Relaxed structures from a DFT study of the aqueous equilibrium [Zr(OH)2(H2O)6]²⁺ + H4SiO4 ⇌ [Zr(H3SiO4)(OH)(H2O)6]²⁺ + H2O; ligand, in any protonation state: silicate

They can include metastable forms and fragments. Learned potentials proposed many of the starting structures.

A dissolved species (16 H, 11 O, 1 Si and 1 Zr atoms, charge +2, singlet), relaxed in B3LYP-D4 in a continuum of water:
29
pbc="F F F"
Zr 0.746 0.359 -0.024
O -0.73 -0.162 1.228
Si -2.102 -0.867 1.664
O -3.284 0.177 2.107
O -1.976 -1.805 2.999
O -2.532 -1.745 0.327
O -0.283 -1.463 -1.119
O 1.832 2.242 -0.971
O 2.179 0.874 1.263
O -0.608 1.181 -1.709
O 1.602 -1.672 0.713
O -0.197 2.359 0.74
O 2.158 -0.362 -1.687
H 1.781 2.404 -1.928
H 2.173 -1.301 -1.937
H 0.013 3.167 0.243
H 2.446 0.315 2.007
H -1.285 -2.484 3.022
H -1.19 -1.686 -0.797
H 2.568 -1.761 0.769
H -0.658 2.136 -1.881
H -3.296 -2.34 0.343
H -3.593 0.826 1.458
H -1.158 2.353 0.879
H 2.769 2.321 -0.728
H 2.253 0.146 -2.51
H -0.626 0.744 -2.576
H -0.286 -1.53 -2.086
H 1.282 -2.427 0.191

A dissolved species (14 H, 10 O, 1 Si and 1 Zr atoms, charge +2, singlet), relaxed in B3LYP-D4 in a continuum of water:
26
pbc="F F F"
Zr -0.399 0.554 -0.061
O 1.364 -0.321 -0.436
Si 2.375 -1.514 -0.858
O 1.343 -2.791 -1.06
O 3.54 -1.831 0.241
O 3.251 -1.192 -2.198
O -0.88 -0.026 2.103
O -2.762 0.322 -0.233
O -0.604 1.48 -1.748
O -0.964 -1.594 -0.396
O 1.074 1.93 0.973
O -1.468 2.67 0.933
H 1.661 -3.677 -1.289
H 3.278 -2.097 1.135
H -1.511 -0.748 2.267
H -1.064 0.661 2.766
H -3.216 0.053 0.584
H -3.217 1.126 -0.534
H 2.785 -0.918 -3.002
H -1.22 2.069 -2.208
H -1.827 -1.866 -0.746
H -0.269 -2.235 -0.693
H 0.773 2.565 1.645
H 1.942 1.588 1.242
H -1.658 3.318 0.235
H -2.329 2.474 1.337

A dissolved species (12 H, 9 O, 1 Si and 1 Zr atoms, charge +2, singlet), relaxed in B3LYP-D4 in a continuum of water:
23
pbc="F F F"
Zr 0.814 -0.522 0.494
O -1.042 0.08 0.812
Si -2.42 0.791 0.351
O -2.097 1.26 -1.2
O -3.723 -0.185 0.456
O -2.859 2.046 1.298
O 0.273 -2.303 -0.684
O 0.49 0.602 -1.427
O 2.834 -0.808 -0.504
O 1.215 -1.569 2.042
O 1.775 1.308 1.255
H -2.745 1.761 -1.718
H -3.711 -1.039 -0.001
H -2.252 2.794 1.399
H 0.118 -2.278 -1.644
H 0.556 -3.203 -0.449
H 1.019 0.59 -2.239
H -0.416 0.948 -1.624
H 3.363 -0.038 -0.774
H 2.933 -1.475 -1.205
H 1.484 -2.15 2.763
H 1.88 2.107 0.709
H 2.511 1.286 1.891

A dissolved species (16 H, 11 O, 1 Si and 1 Zr atoms, charge +2, singlet), relaxed in B3LYP-D4 in a continuum of water:
29
pbc="F F F"
Zr -0.523 -0.441 0.61
O 0.917 0.966 0.721
Si 2.069 1.68 -0.134
O 2.802 2.803 0.797
O 3.071 0.456 -0.599
O 1.429 2.445 -1.449
O -2.76 -0.745 0.194
O -0.916 -2.715 0.167
O -0.506 -1.216 2.442
O -1.331 1.461 -0.66
O -0.091 -0.771 -1.618
O 1.492 -1.594 0.461
O -1.619 1.07 1.969
H 3.375 3.467 0.385
H 3.938 0.62 -0.999
H 1.486 2.012 -2.314
H -3.051 -1.372 -0.489
H -3.374 0.007 0.165
H -1.471 -3.176 0.818
H -1.246 -2.98 -0.708
H -0.074 -2.063 2.627
H -0.605 1.967 -1.075
H -1.994 1.319 -1.354
H 0.337 -1.581 -1.938
H -0.73 -0.497 -2.296
H 2.226 -1.098 0.036
H 1.47 -2.481 0.066
H -2.133 1.756 1.51
H -2.188 0.702 2.664

A dissolved species with 12 outer waters (40 H, 23 O, 1 Si and 1 Zr atoms, charge +2, singlet), relaxed in B3LYP-D4 in a continuum of water:
65
pbc="F F F"
Zr 0.568 -0.137 1.045
O -0.686 -0.999 2.37
Si -1.988 -1.82 2.827
O -3.166 -0.86 3.437
O -1.713 -2.873 4.062
O -2.477 -2.62 1.472
O -0.608 -1.741 -0.241
O 1.639 1.924 0.306
O 2.158 0.112 2.293
O -0.957 0.944 -0.219
O 1.585 -2.238 1.198
O -0.236 1.59 2.345
O 1.749 -0.471 -0.87
H 1.282 2.237 -0.541
H 1.829 -1.407 -1.198
H 0.047 2.517 2.182
H 2.332 0.997 2.645
H -1.142 -3.634 3.887
H -1.401 -2.111 0.216
H 2.535 -2.216 1.477
H -1.039 1.936 -0.262
H -3.355 -3.081 1.44
H -3.246 0.016 2.99
H -1.227 1.597 2.342
H 2.598 1.741 0.131
H 1.562 0.103 -1.661
H -1.135 0.583 -1.119
H -0.882 -1.461 -1.135
H 1.564 -2.742 0.358
O -1.1 -0.366 -2.654
H -0.328 0.163 -2.979
H -1.856 -0.137 -3.215
O -2.939 1.412 1.952
H -3.309 2.316 1.788
H -2.712 1.079 1.066
O -4.862 -3.866 1.439
H -5.596 -3.267 1.226
H -4.927 -4.576 0.781
O 1.843 -3.061 -1.512
H 1.173 -3.109 -2.243
H 2.672 -3.404 -1.879
O 0.641 4.109 1.638
H 0.997 4.85 2.152
H 1.4 3.646 1.231
O 2.833 0.176 -5.067
H 3.679 0.649 -5.117
H 2.449 0.271 -5.953
O -0.024 -2.892 -3.483
H -0.474 -2.049 -3.256
H -0.724 -3.562 -3.465
O 4.128 0.976 -0.255
H 4.571 1.336 -1.038
H 3.589 0.231 -0.588
O -1.282 3.614 -0.242
H -1.138 4.065 -1.088
H -0.596 3.968 0.372
O -3.595 3.962 1.259
H -2.841 3.953 0.625
H -4.389 4.064 0.713
O 4.085 -1.709 2.159
H 4.718 -1.485 1.461
H 3.532 -0.89 2.28
O 1.201 0.967 -3.063
H 1.803 0.743 -3.82
H 1.188 1.934 -2.996

A dissolved species with 12 outer waters (40 H, 23 O, 1 Si and 1 Zr atoms, charge +2, singlet), relaxed in B3LYP-D4 in a continuum of water:
65
pbc="F F F"
Zr -0.253 -0.181 0.222
O -1.743 -0.801 1.405
Si -3.036 -1.65 1.832
O -4.28 -0.648 2.208
O -2.679 -2.68 3.052
O -3.522 -2.636 0.594
O -0.82 -2.334 -0.65
O 0.655 1.607 -0.948
O 0.861 0.81 1.7
O -1.528 0.073 -1.63
O 0.866 -1.783 1.505
O -1.533 1.666 0.567
O 1.419 -0.96 -1.07
H 0.764 1.606 -1.93
H 1.704 -1.896 -0.919
H -1.389 2.555 0.172
H 1.48 0.17 2.085
H -1.813 -2.506 3.497
H -1.725 -2.588 -0.383
H 0.493 -1.997 2.393
H -1.686 0.957 -2.051
H -4.11 -2.259 -0.078
H -3.979 0.244 2.504
H -2.097 1.748 1.373
H 1.446 2.038 -0.56
H 2.258 -0.427 -1.077
H -1.41 -0.585 -2.36
H -0.808 -2.391 -1.634
H 1.254 -2.581 1.091
O -0.929 -1.933 -3.331
H -1.527 -2.333 -3.979
H -0.13 -1.61 -3.829
O 2.348 -3.334 -0.187
H 2.4 -4.19 -0.637
H 3.279 -3.019 -0.049
O 2.748 2.358 0.642
H 2.979 3.203 1.054
H 2.083 1.906 1.23
O -2.968 1.678 2.89
H -2.18 1.427 3.436
H -3.321 2.493 3.276
O 0.674 1.728 -3.666
H 1.184 2.451 -4.063
H -0.257 2.049 -3.615
O 3.778 0.327 -0.875
H 4.206 0.659 -1.68
H 3.582 1.123 -0.326
O 1.234 -0.84 -4.499
H 2.002 -1.115 -3.974
H 1.068 0.096 -4.233
O 4.734 -2.083 0.144
H 4.468 -1.182 -0.152
H 5.001 -1.978 1.07
O -1.838 2.453 -2.873
H -1.733 3.143 -2.176
H -2.662 2.654 -3.341
O -0.25 -1.93 3.995
H -0.348 -0.957 4.151
H 0.197 -2.29 4.776
O -0.618 0.806 3.983
H -0.071 0.917 3.158
H -0.187 1.348 4.661
O -1.33 4.094 -0.713
H -0.455 4.516 -0.735
H -1.945 4.794 -0.441

A dissolved species with 12 outer waters (38 H, 22 O, 1 Si and 1 Zr atoms, charge +2, singlet), relaxed in B3LYP-D4 in a continuum of water:
62
pbc="F F F"
Zr 0.843 0.453 -1.192
O 2.8 0.021 -1.549
Si 3.993 -1.06 -1.639
O 3.351 -2.456 -2.253
O 4.724 -1.334 -0.201
O 5.22 -0.56 -2.605
O 0.457 -0.89 0.624
O -1.315 -0.129 -1.627
O 0.74 1.706 -2.708
O 0.774 -1.514 -2.282
O 2.008 1.482 0.44
O -0.429 2.072 -0.162
H 3.03 -3.159 -1.619
H 4.125 -1.66 0.514
H -0.142 -1.64 0.483
H 0.236 -0.527 1.538
H -1.724 -0.873 -1.115
H -2.022 0.567 -1.692
H 5.007 -0.185 -3.472
H 0.044 2.381 -2.832
H 0.207 -2.27 -1.963
H 1.666 -1.907 -2.437
H 1.604 1.864 1.269
H 2.867 1.096 0.667
H -0.739 2.737 -0.824
H -1.244 1.831 0.349
O -3.301 1.689 -1.655
H -3.371 1.713 -0.675
H -4.181 1.419 -2.011
O -2.468 -2.098 -0.131
H -3.369 -2.323 -0.407
H -2.551 -1.716 0.778
O -1.401 3.492 -2.286
H -2.243 2.982 -2.188
H -1.643 4.429 -2.33
O 2.232 -4.172 -0.51
H 2.403 -3.656 0.309
H 1.279 -4.039 -0.695
O 0.93 2.443 2.694
H 1.593 2.735 3.373
H 0.327 3.191 2.561
O -0.496 -3.642 -1.269
H -0.877 -4.277 -1.895
H -1.261 -3.245 -0.789
O 2.778 -2.272 1.463
H 2.821 -2.338 2.428
H 1.984 -1.732 1.259
O -2.621 -0.802 2.273
H -3.21 -1.084 2.989
H -1.754 -0.586 2.693
O 2.806 3.104 4.53
H 3.382 3.835 4.254
H 2.441 3.391 5.383
O -2.815 1.624 1.051
H -2.866 0.761 1.531
H -3.069 2.303 1.694
O -5.698 0.962 -2.783
H -5.908 0.02 -2.688
H -6.471 1.422 -2.416
O -0.108 -0.02 3.027
H 0.215 0.92 3.019
H 0.41 -0.478 3.707

A dissolved species with 12 outer waters (38 H, 22 O, 1 Si and 1 Zr atoms, charge +2, singlet), relaxed in B3LYP-D4 in a continuum of water:
62
pbc="F F F"
Zr 0.295 0.172 -1.42
O 1.908 -0.964 -1.937
Si 2.774 -2.293 -1.661
O 1.743 -3.555 -1.416
O 3.698 -2.172 -0.311
O 3.785 -2.621 -2.914
O 0.052 -0.033 0.823
O -2.006 0.123 -1.345
O -0.042 0.763 -3.272
O -0.441 -1.927 -1.325
O 2.098 1.36 -0.714
O -0.331 2.31 -0.861
H 1.668 -3.968 -0.511
H 4.107 -1.286 -0.121
H -0.901 -0.062 1.134
H 0.498 0.716 1.311
H -2.383 0.186 -0.432
H -2.428 0.803 -1.925
H 3.433 -2.576 -3.816
H -0.868 1.184 -3.573
H -1.349 -2.276 -1.138
H 0.201 -2.674 -1.371
H 1.9 1.88 0.1
H 2.945 0.898 -0.498
H -0.716 2.948 -1.504
H -0.572 2.632 0.043
O 3.348 0.353 2.887
H 2.849 -0.483 2.726
H 3.887 0.192 3.676
O 1.403 2.023 1.817
H 0.723 2.644 2.145
H 2.003 1.734 2.531
O 1.408 -4.502 1.075
H 0.497 -4.809 1.204
H 1.461 -3.641 1.548
O -1.46 4.167 -2.539
H -0.883 4.577 -3.204
H -1.885 4.908 -2.078
O 4.394 0.315 0.34
H 5.251 0.747 0.213
H 4.167 0.404 1.299
O -3.521 -2.464 1.811
H -4.478 -2.548 1.944
H -3.364 -2.753 0.882
O -3.19 2.243 2.799
H -4.045 2.669 2.625
H -3.141 2.158 3.765
O 1.948 -1.875 1.927
H 1.22 -1.345 1.538
H 2.597 -1.971 1.197
O -2.538 0.017 1.299
H -2.974 -0.821 1.591
H -2.855 0.749 1.875
O -0.96 3.367 1.595
H -1.075 4.328 1.55
H -1.77 3.025 2.04
O -2.748 1.861 -3.265
H -3.598 1.925 -3.723
H -2.458 2.783 -3.079
O -2.874 -3.008 -0.841
H -2.875 -3.946 -1.093
H -3.53 -2.592 -1.424
